Relaxed structures from a DFT study of the Σ3 (111)[1-10] symmetric tilt grain boundary in CsCl-type NiAl

They can include metastable forms and reference structures, such as a clean host or a free molecule. Learned potentials proposed many of the starting structures, and made any amorphous part.

One form of the boundary (NiAl), relaxed in r2SCAN:
{"group": "P6_3/mmc", "cell": {"a": 4.05, "c": 27.127}, "sites": [["Al", "2a", 0, 0, 0], ["Al", "2d", "1/3", "2/3", 0.75], ["Al", "4e", 0, 0, 0.1851], ["Al", "4f", "1/3", "2/3", 0.1201], ["Al", "4f", "1/3", "2/3", 0.5615], ["Ni", "4e", 0, 0, 0.0918], ["Ni", "4f", "1/3", "2/3", 0.0297], ["Ni", "4f", "1/3", "2/3", 0.2064], ["Ni", "4f", "1/3", "2/3", 0.6549]]}

The boundary's supercell (64 Al and 64 Ni atoms), relaxed in r2SCAN:
128
Lattice="8.0999 0 0 4.05 7.0148 0 0 0 27.1272" pbc="T T T"
Al 3.038 1.754 0.403
Al 7.088 1.754 0.402
Al 5.062 5.261 0.403
Al 9.113 5.261 0.403
Ni 1.013 0.585 1.201
Ni 5.063 0.585 1.201
Ni 3.038 4.092 1.202
Ni 7.088 4.092 1.201
Al 5.062 2.923 2.074
Al 9.112 2.923 2.074
Al 7.087 6.43 2.074
Al 11.137 6.43 2.073
Ni 3.037 1.754 2.894
Ni 7.087 1.753 2.892
Ni 5.062 5.261 2.893
Ni 9.112 5.261 2.892
Al 1.011 0.584 3.659
Al 5.061 0.584 3.659
Al 3.036 4.092 3.659
Al 7.087 4.092 3.659
Ni 5.06 2.922 4.607
Ni 9.111 2.922 4.607
Ni 7.085 6.429 4.607
Ni 11.135 6.43 4.607
Al 3.035 1.753 5.421
Al 7.085 1.753 5.42
Al 5.06 5.26 5.42
Al 9.11 5.26 5.42
Ni 1.009 0.584 6.002
Ni 5.06 0.584 6.002
Ni 3.035 4.091 6.002
Ni 7.085 4.091 6.001
Al 5.06 2.922 7.185
Al 9.11 2.922 7.185
Al 7.085 6.429 7.185
Al 11.135 6.429 7.184
Ni 1.01 0.584 8.367
Ni 5.06 0.584 8.368
Ni 3.035 4.091 8.368
Ni 7.085 4.091 8.367
Al 3.035 1.753 8.95
Al 7.085 1.753 8.949
Al 5.06 5.26 8.949
Al 9.11 5.26 8.949
Ni 5.06 2.922 9.763
Ni 9.11 2.922 9.763
Ni 7.086 6.429 9.763
Ni 11.135 6.43 9.763
Al 1.011 0.584 10.71
Al 5.061 0.584 10.711
Al 3.036 4.091 10.71
Al 7.086 4.092 10.71
Ni 3.036 1.753 11.477
Ni 7.086 1.753 11.476
Ni 5.062 5.261 11.476
Ni 9.112 5.261 11.476
Al 5.062 2.923 12.295
Al 9.112 2.923 12.296
Al 7.087 6.43 12.296
Al 11.137 6.43 12.296
Ni 1.013 0.584 13.168
Ni 5.063 0.585 13.168
Ni 3.038 4.092 13.168
Ni 7.088 4.092 13.169
Al 3.037 1.754 13.966
Al 7.088 1.754 13.966
Al 5.062 5.261 13.966
Al 9.112 5.261 13.967
Ni 5.062 2.923 14.764
Ni 9.112 2.923 14.765
Ni 7.087 6.43 14.765
Ni 11.137 6.43 14.764
Al 1.013 0.585 15.637
Al 5.063 0.584 15.637
Al 3.038 4.092 15.637
Al 7.088 4.092 15.637
Ni 3.038 1.754 16.455
Ni 7.088 1.754 16.456
Ni 5.063 5.262 16.456
Ni 9.113 5.261 16.457
Al 5.063 2.923 17.222
Al 9.114 2.923 17.223
Al 7.089 6.431 17.223
Al 11.138 6.431 17.222
Ni 1.015 0.585 18.17
Ni 5.065 0.586 18.17
Ni 3.039 4.092 18.17
Ni 7.09 4.092 18.17
Al 3.04 1.754 18.983
Al 7.09 1.754 18.983
Al 5.065 5.262 18.983
Al 9.115 5.262 18.984
Ni 5.065 2.924 19.565
Ni 9.115 2.924 19.565
Ni 7.09 6.431 19.566
Ni 11.14 6.431 19.565
Al 1.015 0.585 20.748
Al 5.065 0.585 20.748
Al 3.04 4.093 20.748
Al 7.09 4.093 20.748
Ni 5.065 2.924 21.931
Ni 9.115 2.924 21.931
Ni 7.09 6.431 21.932
Ni 11.14 6.431 21.93
Al 3.04 1.755 22.512
Al 7.09 1.755 22.513
Al 5.065 5.262 22.512
Al 9.115 5.262 22.513
Ni 1.015 0.585 23.327
Ni 5.064 0.586 23.326
Ni 3.04 4.092 23.326
Ni 7.089 4.093 23.326
Al 5.064 2.923 24.274
Al 9.114 2.923 24.274
Al 7.089 6.431 24.274
Al 11.139 6.431 24.273
Ni 3.038 1.754 25.04
Ni 7.088 1.754 25.039
Ni 5.064 5.261 25.039
Ni 9.114 5.262 25.041
Al 1.013 0.585 25.859
Al 5.063 0.585 25.859
Al 3.038 4.092 25.859
Al 7.088 4.092 25.859
Ni 5.062 2.923 26.732
Ni 9.112 2.922 26.732
Ni 7.087 6.43 26.732
Ni 11.137 6.43 26.731

The cleaved cell (16 Al and 16 Ni atoms), relaxed in r2SCAN:
32
Lattice="4.05 0 0 2.025 3.5074 0 0 0 40.1272" pbc="T T F"
Ni 1.01 0.59 7.218
Al 3.035 1.76 7.724
Ni 5.06 2.929 8.543
Al 1.01 0.59 9.482
Ni 3.035 1.76 10.265
Al 5.06 2.929 11.067
Ni 1.01 0.59 11.935
Al 3.035 1.76 12.75
Ni 5.06 2.929 13.56
Al 1.01 0.59 14.416
Ni 3.035 1.76 15.246
Al 5.06 2.929 16.009
Ni 1.01 0.59 16.949
Al 3.035 1.76 17.784
Ni 5.06 2.929 18.352
Al 1.01 0.59 19.542
Ni 5.06 2.929 20.72
Al 3.035 1.76 21.313
Ni 1.01 0.59 22.125
Al 5.06 2.929 23.069
Ni 3.035 1.76 23.849
Al 1.01 0.59 24.662
Ni 5.06 2.929 25.534
Al 3.035 1.76 26.338
Ni 1.01 0.59 27.143
Al 5.06 2.929 27.998
Ni 3.035 1.76 28.831
Al 1.01 0.59 29.641
Ni 5.06 2.929 30.472
Al 3.035 1.76 31.388
Ni 1.01 0.59 32.06
Al 5.06 2.929 32.909

The cleaved cell (16 Al and 16 Ni atoms), relaxed in r2SCAN:
32
Lattice="4.05 0 0 2.025 3.5074 0 0 0 40.1272" pbc="T T F"
Al 5.06 2.929 7.218
Ni 1.01 0.59 8.067
Al 3.035 1.76 8.74
Ni 5.06 2.929 9.656
Al 1.01 0.59 10.486
Ni 3.035 1.76 11.297
Al 5.06 2.929 12.129
Ni 1.01 0.59 12.985
Al 3.035 1.76 13.79
Ni 5.06 2.929 14.594
Al 1.01 0.59 15.465
Ni 3.035 1.76 16.279
Al 5.06 2.929 17.058
Ni 1.01 0.59 18.002
Al 3.035 1.76 18.815
Ni 5.06 2.929 19.408
Al 1.01 0.59 20.585
Ni 5.06 2.929 21.775
Al 3.035 1.76 22.343
Ni 1.01 0.59 23.178
Al 5.06 2.929 24.118
Ni 3.035 1.76 24.881
Al 1.01 0.59 25.711
Ni 5.06 2.929 26.567
Al 3.035 1.76 27.377
Ni 1.01 0.59 28.192
Al 5.06 2.929 29.06
Ni 3.035 1.76 29.862
Al 1.01 0.59 30.644
Ni 5.06 2.929 31.584
Al 3.035 1.76 32.403
Ni 1.01 0.59 32.909
